Relaxed structures: amorphous Ni62Zr17Ti14Nb7

A learned potential made each cell by melting and quenching, and DFT then relaxed it at 0 K.

A cell of the glass, with its volume free (Nb6Ni61Ti14Zr17), relaxed in r2SCAN:
98
Lattice="11.0609 0 0 0 11.0609 0 0 0 11.0609" pbc="T T T"
Ni 6.857 0.806 0.246
Ni 1.99 2.565 0.151
Ni 5.595 5.652 0.18
Ni 4.656 8.16 0.236
Nb 8.362 9.568 0.17
Ni 6.307 3.381 0.27
Ni 4.488 10.522 0.552
Ti 4.503 1.834 0.776
Ni 10.799 4.484 0.908
Nb 8.475 2.808 1.121
Ni 7.687 5.265 1.08
Nb 9.547 6.785 1.145
Ni 2.144 4.538 1.323
Ti 3.653 6.38 1.383
Ni 2.535 8.71 1.366
Nb 2.185 0.082 1.467
Ni 1.041 6.754 1.51
Ti 6.612 7.517 1.537
Ni 4.548 4.065 1.747
Ni 10.557 10.723 1.707
Zr 0.084 2.164 2.043
Ni 8.477 0.51 2.17
Ti 6.362 10.403 2.221
Ni 6.363 1.852 2.5
Ni 2.689 2.458 2.494
Ni 4.489 8.865 2.546
Ni 8.858 8.9 2.524
Ni 9.341 4.62 2.762
Ti 0.328 8.943 2.82
Ni 4.261 0.365 2.946
Ti 0.674 4.864 3.237
Zr 6.612 4.344 3.357
Ni 7.994 6.549 3.396
Ni 5.049 6.59 3.521
Ni 10.474 6.81 3.582
Ni 8.653 2.449 3.674
Ti 3.385 4.649 3.778
Ti 2.31 7.294 3.784
Ni 6.672 8.473 3.789
Ni 2.43 9.888 3.807
Ni 4.503 2.498 4.129
Ni 7.914 10.531 4.223
Ti 2.34 1.234 4.539
Ni 10.995 2.881 4.58
Zr 10.324 0.179 4.657
Ti 4.554 8.837 4.876
Ni 0.495 8.372 5.149
Zr 6.713 1.448 5.158
Zr 9.255 5.025 5.21
Zr 8.928 8.374 5.175
Ni 4.359 0.213 5.411
Ni 5.005 4.539 5.429
Ni 1.068 5.881 5.516
Ni 3.648 6.593 5.645
Ti 1.913 3.663 5.902
Zr 6.396 6.579 6.04
Ni 6.517 9.538 5.988
Ni 9.204 2.251 6.097
Ni 7.303 3.98 6.357
Ni 0.554 1.52 6.496
Zr 2.104 9.75 6.456
Ni 8.311 10.942 6.69
Ni 10.5 9.702 6.949
Zr 4.58 2.766 7.127
Ni 2.832 0.986 7.197
Ti 10.756 7.071 7.201
Ni 4.642 8.46 7.356
Ni 7.253 1.953 7.625
Ni 4.448 5.373 7.632
Ni 8.533 6.166 7.698
Zr 10.122 3.973 7.783
Ti 2.639 6.992 7.837
Ni 1.779 4.768 7.878
Zr 5.398 10.914 7.895
Zr 7.813 8.698 8.153
Nb 9.825 1.092 8.327
Ni 1.044 10.92 8.48
Ni 0.849 8.467 8.632
Nb 1.456 2.402 8.807
Zr 6.787 4.549 8.902
Ni 7.666 0.137 9.197
Ti 5.18 7.109 9.245
Ni 9.885 9.911 9.237
Ni 5.694 2.053 9.466
Ni 9.716 7.425 9.599
Zr 3.13 9.609 9.579
Ni 3.384 1.134 9.692
Ni 8.171 2.599 9.734
Zr 3.675 4.306 9.958
Zr 0.644 5.688 10.013
Ni 9.133 5.02 10.112
Ni 6.213 9.394 10.14
Ni 10.544 2.898 10.242
Ni 7.497 6.992 10.287
Ni 2.528 7.281 10.399
Ni 0.623 0.642 10.672
Ni 9.379 0.773 10.92
Zr 0.352 8.975 10.995

A cell of the glass, with its volume free (Nb8Ni63Ti14Zr17), relaxed in r2SCAN:
102
Lattice="11.2011 0 0 0 11.2011 0 0 0 11.2011" pbc="T T T"
Ni 4.371 6.918 0.031
Ni 2.513 4.797 0.094
Nb 7.406 1.976 0.24
Ni 3.982 9.539 0.204
Ni 1.009 2.801 0.276
Ni 4.9 1.838 0.609
Ni 1.823 6.938 0.732
Zr 0.679 0.354 1.001
Ni 9.298 0.428 1.069
Ni 1.842 9.354 1.096
Ni 8.659 8.308 1.181
Ti 5.992 8.796 1.367
Ni 10.625 6.757 1.588
Ni 6.32 0.197 1.805
Nb 2.803 2.712 1.947
Ni 7.618 3.67 1.962
Ni 5.787 6.378 1.962
Ti 3.593 5.482 2.084
Zr 8.346 5.926 2.143
Zr 10.299 2.922 2.217
Ni 1.189 4.773 2.155
Ni 10.622 9.502 2.203
Ti 3.851 0.029 2.375
Nb 3.627 8.295 2.619
Nb 5.606 2.636 2.811
Ni 8.074 1.513 2.966
Ti 0.895 7.814 2.998
Zr 8.175 10.004 3.139
Ni 10.306 0.473 3.264
Ni 1.317 1.387 3.449
Ni 1.611 10.222 3.435
Ni 5.583 9.778 3.451
Ni 10.577 5.248 3.585
Ni 9.602 7.777 3.653
Ni 6.424 4.878 3.816
Ni 6.905 7.638 3.752
Ni 2.099 6.108 4.047
Ni 3.777 4.087 4.098
Ni 4.629 6.339 4.068
Ni 6.047 0.796 4.373
Ni 3.632 1.712 4.425
Ti 8.327 3.492 4.467
Ni 3.758 10.533 4.825
Zr 1.291 3.647 4.852
Ni 8.659 6.007 4.979
Ni 10.674 1.749 5.15
Ni 4.704 8.328 5.113
Ni 8.505 0.397 5.161
Zr 10.721 9.943 5.156
Ti 2.264 8.674 5.34
Ni 8.428 8.525 5.637
Zr 0.051 6.71 5.734
Ti 1.811 0.767 5.799
Ti 6.358 9.989 5.763
Zr 5.48 3.056 5.874
Ni 10.127 4.348 5.993
Zr 6.397 6.455 6.035
Zr 3.403 5.773 6.2
Ni 6.733 1.004 6.744
Ni 7.82 4.479 6.835
Ni 4.121 0.636 6.874
Zr 9.006 2.097 7.132
Ni 3.044 3.104 7.103
Ni 0.369 2.699 7.276
Ni 1.201 4.953 7.288
Ni 11.012 0.259 7.405
Ti 4.239 8.918 7.358
Ni 2.084 10.096 7.409
Nb 9.121 6.959 7.559
Ni 2.136 7.387 7.634
Ni 6.791 8.287 7.668
Zr 8.593 10.2 7.682
Ni 5.335 4.47 7.967
Ti 0.15 8.921 8.038
Ni 5.954 10.543 8.234
Ti 9.982 4.6 8.474
Ni 4.734 6.837 8.533
Zr 1.942 1.274 8.811
Zr 5.199 1.9 8.94
Ni 7.461 3.34 9.004
Nb 3.109 5.093 9.023
Nb 7.141 5.862 9.034
Ni 0.436 6.53 9.135
Ni 7.679 0.874 9.207
Ni 3.767 10.497 9.189
Ni 1.052 3.748 9.331
Ni 8.41 8.427 9.634
Ni 10.148 10.722 9.73
Ti 5.742 8.633 9.811
Ti 2.635 8.115 9.9
Ni 1.398 10.224 9.93
Zr 10.059 2.08 10.078
Ni 9.339 6.427 10.323
Ni 3.273 2.824 10.441
Ni 5.695 11.04 10.707
Ti 7.978 10.289 10.931
Ni 8.598 4.232 10.993
Zr 10.846 8.514 10.968
Zr 5.537 4.464 11.144
Ni 3.042 0.537 11.167
Nb 11.111 5.026 11.164
Ni 7.04 6.974 11.187

A cell of the glass, with its volume free (Nb6Ni61Ti14Zr17), relaxed in r2SCAN:
98
Lattice="11.0472 0 0 0 11.0472 0 0 0 11.0472" pbc="T T T"
Ni 5.525 6.903 0.052
Zr 2.375 9.782 0.144
Ni 2.817 1.342 0.209
Ni 9.462 7.921 0.302
Ni 5.181 0.084 0.423
Ti 8.962 2.165 0.657
Zr 4.856 4.436 0.663
Zr 9.902 5.439 0.723
Ni 1.175 6.955 0.774
Ni 7.763 0.013 0.952
Zr 1.847 4.125 1.02
Ni 7.177 5.188 1.035
Ni 6.583 2.277 1.078
Ni 4.554 8.636 1.304
Ni 0.235 9.181 1.396
Ni 3.415 6.443 1.523
Ni 7.242 7.695 1.481
Ni 10.781 3.018 1.794
Ni 10.166 0.315 1.87
Nb 4.233 1.884 2.221
Ni 3.563 10.542 2.347
Ti 1.461 0.957 2.356
Nb 8.945 9.144 2.397
Ni 8.408 3.7 2.46
Ni 10.639 7.185 2.626
Zr 6.074 10.007 2.761
Zr 5.543 6.5 2.949
Ni 8.341 6.138 2.97
Zr 2.081 8.303 2.982
Ni 3.764 4.401 3.056
Ni 1.617 5.685 3.075
Zr 8.231 1.078 3.5
Ni 1.661 3.166 3.493
Nb 6.169 3.435 3.463
Nb 10.417 4.672 3.722
Ni 10.682 1.767 3.803
Nb 10.87 10.098 4.138
Ni 7.222 7.971 4.212
Ni 4.363 8.493 4.199
Ni 5.586 0.993 4.336
Ti 9.468 7.408 4.695
Ti 3.475 10.691 4.751
Ni 8.866 3.092 4.93
Ni 0.636 7.058 4.907
Ni 8.613 9.824 5.039
Zr 3.276 6.229 5.083
Zr 3.531 2.685 5.192
Ti 7.572 5.188 5.172
Ni 1.28 0.656 5.311
Ni 1.223 4.815 5.424
Ni 6.03 9.738 5.455
Ni 5.206 4.68 5.584
Ni 1.874 8.888 5.68
Ni 5.747 7.028 5.82
Ni 9.77 0.768 5.865
Ni 6.506 2.653 5.899
Ti 0.283 2.759 5.87
Ni 9.87 5.354 6.22
Ti 7.335 0.449 6.376
Ni 4.93 0.707 6.678
Ni 10.448 7.849 6.978
Zr 7.763 8.177 6.975
Ni 2.53 10.704 7.042
Ni 2.839 4.203 7.149
Zr 4.253 8.719 7.131
Ni 2.37 1.885 7.339
Ti 0.177 10.059 7.271
Zr 8.71 3.123 7.424
Zr 1.555 6.515 7.516
Ni 7.363 5.475 7.643
Ni 4.363 5.999 7.588
Ni 11.016 1.432 7.887
Nb 5.149 3.305 7.888
Ni 0.366 4.097 7.855
Ni 8.895 10.797 8.012
Ni 6.359 9.983 8.212
Ti 9.68 5.856 8.642
Ni 5.999 7.452 8.645
Ni 2.228 8.964 8.704
Zr 3.976 0.351 9.008
Ni 9.172 8.496 9.039
Ni 1.404 0.162 9.287
Ni 9.359 1.719 9.429
Ti 1.819 2.782 9.401
Ni 5.738 5.275 9.41
Ni 3.403 4.603 9.487
Zr 6.945 1.043 9.559
Ni 0.998 5.449 9.836
Ti 0.361 7.912 9.796
Ni 4.635 9.04 9.911
Ti 7.549 3.966 9.996
Ni 10.435 3.635 10.07
Ni 7.826 6.59 10.15
Ti 3.24 6.895 10.082
Ni 4.814 2.413 10.315
Ti 7 9.054 10.547
Zr 10.021 10.494 10.462
Ni 0.418 1.513 11.041

A cell of the glass, with its volume free (Nb8Ni63Ti14Zr17), relaxed in r2SCAN:
102
Lattice="11.2038 0 0 0 11.2038 0 0 0 11.2038" pbc="T T T"
Ni 1.158 10.243 0.004
Ni 6.157 6.731 0.212
Ti 3.478 9.955 0.24
Ni 10.109 0.021 0.358
Ni 3.058 3.489 0.451
Zr 9.541 3.179 0.681
Ni 9.75 5.862 0.698
Ni 0.725 4.419 1.004
Zr 1.39 7.179 1.047
Zr 1.055 1.558 1.189
Ni 6.945 4.408 1.211
Ni 3.771 1.41 1.389
Nb 4.354 5.76 1.8
Ni 5.228 8.397 1.839
Zr 8.4 10.006 1.812
Ti 5.756 0.073 1.885
Ni 10.021 7.904 1.907
Ni 7.561 1.811 2.077
Ti 0.185 9.95 2.244
Zr 7.479 6.872 2.337
Ni 2.434 10.768 2.258
Ni 2.913 8.397 2.536
Ni 9.986 0.881 2.618
Nb 2.373 3.698 2.843
Ti 5.498 2.984 2.916
Ni 10.936 3.12 3.017
Ni 8.445 4.114 3.057
Zr 10.66 5.592 3.141
Ni 2.326 6.175 3.379
Ni 4.443 9.998 3.462
Ni 6.675 9.219 3.638
Ni 6.226 5.206 3.713
Ni 0.626 7.876 3.75
Nb 3.534 1.176 3.857
Ni 6.18 0.907 4.159
Nb 4.629 7.417 4.172
Ni 8.295 10.976 4.249
Zr 9.365 8.448 4.419
Ti 8.923 2.008 4.507
Ni 3.957 4.592 4.458
Ni 10.695 10.64 4.56
Zr 2.075 9.791 4.697
Zr 0.69 1.64 4.867
Ni 6.974 3.249 4.933
Ni 1.175 4.556 4.861
Ni 7.04 7.317 5.171
Ti 8.398 5.395 5.272
Ni 10.201 3.915 5.419
Ni 10.607 6.413 5.705
Ni 2.647 2.969 5.777
Zr 5.038 10.175 5.939
Zr 1.938 6.689 5.985
Ni 7.585 9.591 5.973
Ti 5.652 5.42 6.095
Ni 2.955 0.636 6.246
Ni 0.091 8.767 6.158
Zr 5.042 2.418 6.334
Ni 7.331 0.94 6.351
Ni 4.028 7.552 6.802
Ti 9.5 10.828 6.784
Ni 0.748 11.047 6.825
Ni 10.252 1.989 6.943
Ni 3.641 4.812 6.988
Ni 2.711 9.506 7.102
Ni 6.212 8.113 7.17
Nb 7.988 3.294 7.391
Ti 0.689 3.963 7.36
Ni 9.668 5.232 7.603
Ni 7.293 5.918 7.568
Zr 8.949 7.861 7.658
Ni 1.815 1.865 7.941
Ni 0.167 7.032 7.96
Ti 6.844 10.399 8.324
Ti 3.981 0.369 8.441
Ni 5.801 4.112 8.445
Ni 10.978 9.467 8.378
Ni 8.565 1.097 8.534
Ni 2.069 5.551 8.516
Ni 6.116 1.599 8.57
Ti 4.878 6.424 8.863
Ni 4.659 9.133 8.911
Ti 3.431 3.465 9.008
Ni 1.898 10.651 9.006
Ni 9.956 3.364 9.148
Zr 2.143 8.069 9.211
Ni 6.97 7.811 9.272
Zr 11.024 0.877 9.359
Ni 8.755 9.958 9.706
Ni 7.717 2.907 9.929
Nb 11.133 5.558 9.928
Ni 1.141 3.306 10.001
Zr 7.871 5.394 10.005
Ni 2.767 1.324 10.34
Ni 5.211 0.142 10.442
Nb 10.598 8.632 10.637
Ni 4.895 4.916 10.705
Ni 2.552 5.548 10.764
Ti 7.749 0.673 10.887
Nb 6.302 9.239 11.036
Zr 5.493 2.577 11.075
Ni 3.956 7.585 11.075
Ni 8.432 7.818 11.201

A cell of the glass, with its volume free (Nb6Ni61Ti14Zr17), relaxed in r2SCAN:
98
Lattice="11.0368 0 0 0 11.0368 0 0 0 11.0368" pbc="T T T"
Ti 3.118 0.383 0.208
Ni 5.184 1.773 0.316
Ni 9.09 4.668 0.508
Ti 1.253 7.672 0.673
Ni 5.898 8.474 0.651
Ti 3.851 6.471 0.808
Ni 1.262 1.951 1.038
Ni 5.3 4.313 1.012
Ni 9.99 0.208 1.2
Ni 3.247 9.05 1.315
Ni 1.106 10.307 1.274
Ni 8.288 7.003 1.469
Ni 7.879 9.723 1.454
Ni 7.854 1.183 1.706
Ni 1.913 4.602 1.662
Zr 5.485 10.789 1.845
Ni 3.604 2.43 1.98
Ni 5.872 6.573 2.087
Zr 10.036 8.659 2.142
Zr 9.897 2.654 2.231
Nb 10.695 5.626 2.287
Ni 6.041 2.536 2.634
Ni 2.24 6.907 2.703
Zr 7.477 4.73 2.762
Ni 3.002 0.034 2.945
Ni 0.489 0.585 3.099
Zr 4.072 4.841 3.348
Ti 1.597 2.92 3.427
Zr 4.318 8.227 3.488
Ti 1.497 9.255 3.507
Zr 7.259 8.595 3.721
Ni 6.954 0.525 3.809
Ti 9.212 11.034 3.848
Ni 8.903 6.554 4.005
Ti 4.304 1.734 4.148
Ni 0.254 7.278 4.062
Ni 8.108 2.636 4.235
Ni 1.48 5.192 4.278
Ni 9.952 4.339 4.418
Ni 6.24 6.309 4.465
Ni 10.442 1.952 4.744
Ni 5.092 10.515 4.676
Ni 5.759 3.662 4.928
Ni 1.815 1.279 5.048
Ni 9.528 8.766 5.016
Ni 2.592 7.503 5.156
Ni 0.152 10.515 5.289
Ni 3.04 3.59 5.58
Ni 5.41 8.411 5.783
Ti 7.708 4.802 5.868
Ni 7.423 9.919 5.915
Zr 2.891 10.143 6.015
Ni 0.639 8.38 6.14
Zr 6.874 1.424 6.214
Ti 0.581 3.624 6.164
Zr 4.507 6.011 6.208
Nb 10.196 6.368 6.245
Ni 7.714 7.299 6.175
Ni 4.013 1.518 6.408
Ni 9.18 3.064 6.534
Ni 1.79 5.783 6.598
Ti 10.386 0.934 6.933
Ni 4.952 3.725 7.186
Ni 5.176 10.405 7.263
Ni 1.783 1.565 7.372
Ni 3.736 8.211 7.621
Ni 0.879 10.188 7.738
Zr 9.418 9.225 7.802
Ni 6.583 5.568 7.986
Ni 7.065 3.206 8.068
Ti 2.483 3.958 8.147
Zr 6.414 8.288 8.221
Ni 7.319 10.873 8.207
Ni 0.212 5.302 8.417
Ni 8.753 6.748 8.352
Ni 0.004 2.816 8.475
Zr 1.317 7.651 8.478
Ni 8.807 1.624 8.6
Ni 3.125 10.747 8.638
Zr 4.865 1.61 8.781
Nb 9.067 4.298 8.842
Nb 4.013 6.047 9.026
Ni 5.316 4.065 9.539
Ni 2.19 1.981 9.64
Zr 0.197 0.517 9.823
Ti 4.089 8.778 10.031
Ni 5.683 10.55 10.051
Ni 1.79 9.566 10.186
Ni 8.071 8.453 10.337
Ni 1.868 5.776 10.352
Nb 8.248 10.999 10.422
Nb 10 6.736 10.472
Ni 10.425 9.225 10.515
Zr 6.808 6.119 10.592
Ni 9.674 2.32 10.747
Ti 0.44 3.932 10.701
Zr 7.266 2.953 10.937
Ti 3.319 3.581 10.905

A cell of the glass, with its volume free (Nb8Ni63Ti14Zr17), relaxed in r2SCAN:
102
Lattice="11.22 0 0 0 11.22 0 0 0 11.22" pbc="T T T"
Ni 1.053 1.599 0.048
Ni 0.978 5.248 0.025
Ni 5.438 6.988 0.062
Ni 6.644 9.254 0.248
Ni 9.321 2.148 0.315
Ni 7.977 7.225 0.427
Ni 7.013 2.021 0.584
Ni 4.792 2.491 0.63
Ni 8.262 0 0.721
Zr 7.622 4.72 0.784
Nb 2.501 3.504 0.965
Ni 0.029 8.98 1.187
Ni 2.366 9.075 1.223
Ti 10.77 3.589 1.403
Ti 10.313 6.713 1.412
Zr 3.257 0.411 1.453
Ni 5.045 4.877 1.554
Zr 2.966 6.502 1.64
Zr 10.689 0.228 1.686
Ni 4.744 9.373 1.782
Nb 8.403 9.062 2.119
Ti 6.291 0.034 2.166
Ni 1.21 1.95 2.553
Zr 5.976 7.188 2.618
Ti 8.057 2.362 2.746
Ni 0.736 5.46 2.675
Ni 8.467 6.664 2.85
Ni 1.163 7.824 2.917
Zr 5.076 2.906 3.14
Ni 9.545 4.634 3.06
Ni 1.588 10.4 3.076
Ni 8.771 0.011 3.328
Ni 2.625 4.059 3.321
Ni 6.992 4.775 3.411
Ni 10.428 9.241 3.543
Ni 10.133 2.205 3.599
Ni 4.398 0.054 3.78
Ni 4.398 5.569 3.833
Ti 3.455 8.787 3.842
Ni 6.003 9.396 3.964
Nb 2.654 1.739 4.513
Nb 0.443 3.806 4.538
Ti 10.48 6.915 4.479
Ni 6.669 0.544 4.552
Zr 11.106 0.132 4.797
Ti 2.252 6.207 4.833
Ni 7.361 6.922 4.906
Ni 7.06 2.923 4.982
Ni 1.086 8.716 5.043
Zr 8.204 9.486 5.238
Ti 8.839 4.599 5.318
Ni 2.589 10.632 5.284
Ni 8.775 1.302 5.441
Ni 4.941 7.441 5.354
Ni 3.515 4.006 5.589
Nb 5.103 1.892 6.001
Zr 5.97 5.128 6.063
Ni 11.099 5.288 6.438
Ni 2.921 8.235 6.396
Ni 10.437 9.242 6.354
Zr 4.92 10.036 6.378
Ni 0.951 1.49 6.491
Ni 9.074 6.977 6.599
Ni 10.185 2.993 6.843
Ni 6.644 8.076 6.896
Ni 7.271 11.168 7.05
Ni 3.163 1.094 7.226
Nb 1.767 3.611 7.233
Ti 0.585 7.447 7.177
Ti 1.65 10.3 7.329
Zr 7.553 2.541 7.549
Zr 9.782 0.331 7.702
Zr 3.428 6.07 7.755
Ni 4.43 3.499 7.898
Ni 8.607 9.096 7.951
Ti 9.19 5.04 8.134
Ni 5.407 0.881 8.302
Ni 4.663 8.258 8.346
Ni 6.581 4.679 8.611
Ni 11.112 9.428 8.709
Ni 0.986 0.966 8.809
Ni 2.274 8.456 8.798
Ni 0.557 5.561 8.85
Ni 9.907 7.279 8.864
Ni 3.654 10.513 8.951
Ti 6.415 10.026 9.111
Zr 7.061 7.053 9.164
Ni 7.796 0.798 9.623
Zr 10.975 3.128 9.563
Ni 2.429 4.282 9.582
Zr 3.356 1.807 9.73
Ni 6.003 2.595 9.76
Ni 8.343 3.451 9.875
Ni 10.286 0.463 10.235
Nb 4.757 4.666 10.322
Ni 3.124 6.615 10.272
Ti 0.734 7.513 10.423
Ni 9.836 5.524 10.544
Zr 9.26 9.28 10.47
Nb 1.357 10.353 10.53
Ti 4.065 8.932 10.692
Ni 5.422 0.216 10.957
